Relaxed structures: Pt(001) on MgO(110) (rock salt structure)

The metal film is strained to fit the substrate, and the learned potential PET-MAD placed it. DFT then relaxed the substrate's upper half and the film's two nearest planes, with the rest of the film rigid.

The substrate's slab alone (36 Mg and 36 O atoms), relaxed in r2SCAN+rVV10:
72
Lattice="5.9329 0 0 0 12.5857 0 0 0 26.6802" pbc="T T F"
O 2.964 2.1 5.5
O 5.93 2.1 5.5
O 2.964 6.295 5.5
O 5.93 6.295 5.5
O 2.964 10.49 5.5
O 5.93 10.49 5.5
Mg 2.964 0 5.569
Mg 5.93 0 5.569
Mg 2.964 4.195 5.569
Mg 5.93 4.195 5.569
Mg 2.964 8.39 5.569
Mg 5.93 8.39 5.569
O 1.481 0 6.916
O 4.448 0 6.916
Mg 1.482 2.097 6.87
Mg 4.449 2.097 6.87
O 1.481 4.196 6.916
O 4.448 4.196 6.916
Mg 1.482 6.293 6.87
Mg 4.449 6.293 6.87
O 1.481 8.391 6.916
O 4.448 8.391 6.916
Mg 1.482 10.488 6.87
Mg 4.449 10.488 6.87
Mg 0 0 8.44
Mg 2.966 0 8.44
O 0 2.098 8.44
O 2.966 2.098 8.44
Mg 0 4.195 8.44
Mg 2.966 4.195 8.44
O 0 6.293 8.44
O 2.966 6.293 8.44
Mg 0 8.39 8.44
Mg 2.966 8.39 8.44
O 0 10.488 8.44
O 2.966 10.488 8.44
O 1.482 0 9.888
O 4.449 0 9.888
Mg 1.482 2.098 9.87
Mg 4.449 2.098 9.87
O 1.482 4.195 9.888
O 4.449 4.195 9.888
Mg 1.482 6.293 9.87
Mg 4.449 6.293 9.87
O 1.482 8.39 9.888
O 4.449 8.39 9.888
Mg 1.482 10.488 9.87
Mg 4.449 10.488 9.87
O 2.965 2.098 11.402
O 5.931 2.098 11.402
O 2.965 6.293 11.402
O 5.931 6.293 11.402
O 2.965 10.488 11.402
O 5.931 10.488 11.402
Mg 2.965 0 11.456
Mg 5.931 0 11.456
Mg 2.965 4.195 11.456
Mg 5.931 4.195 11.456
Mg 2.965 8.39 11.456
Mg 5.931 8.39 11.456
Mg 1.481 2.098 12.739
Mg 4.448 2.098 12.739
Mg 1.481 6.293 12.739
Mg 4.448 6.293 12.739
Mg 1.481 10.488 12.739
Mg 4.448 10.488 12.739
O 1.481 0 12.82
O 4.448 0 12.82
O 1.481 4.195 12.82
O 4.448 4.195 12.82
O 1.481 8.39 12.82
O 4.448 8.39 12.82

The strained film alone (40 Pt atoms), relaxed in r2SCAN+rVV10:
40
Lattice="5.9329 0 0 0 12.5857 0 0 0 26.6802" pbc="T T F"
Pt 5.417 0.784 15.097
Pt 1.857 2.043 15.097
Pt 4.23 3.302 15.097
Pt 0.67 4.56 15.097
Pt 3.043 5.819 15.097
Pt 5.417 7.077 15.097
Pt 1.857 8.336 15.097
Pt 4.23 9.594 15.097
Pt 0.67 10.853 15.097
Pt 3.043 12.112 15.097
Pt 1.264 0.157 17.061
Pt 3.637 1.416 17.061
Pt 0.078 2.674 17.061
Pt 2.451 3.933 17.061
Pt 4.824 5.192 17.061
Pt 1.264 6.45 17.061
Pt 3.637 7.709 17.061
Pt 0.078 8.967 17.061
Pt 2.451 10.226 17.061
Pt 4.824 11.484 17.061
Pt 5.418 0.79 19.056
Pt 1.859 2.048 19.056
Pt 4.232 3.307 19.056
Pt 0.672 4.566 19.056
Pt 3.045 5.824 19.056
Pt 5.418 7.083 19.056
Pt 1.859 8.341 19.056
Pt 4.232 9.6 19.056
Pt 0.672 10.858 19.056
Pt 3.045 12.117 19.056
Pt 1.265 0.161 21.018
Pt 3.638 1.419 21.018
Pt 0.079 2.678 21.018
Pt 2.452 3.936 21.018
Pt 4.825 5.195 21.018
Pt 1.265 6.453 21.018
Pt 3.638 7.712 21.018
Pt 0.079 8.971 21.018
Pt 2.452 10.229 21.018
Pt 4.825 11.488 21.018
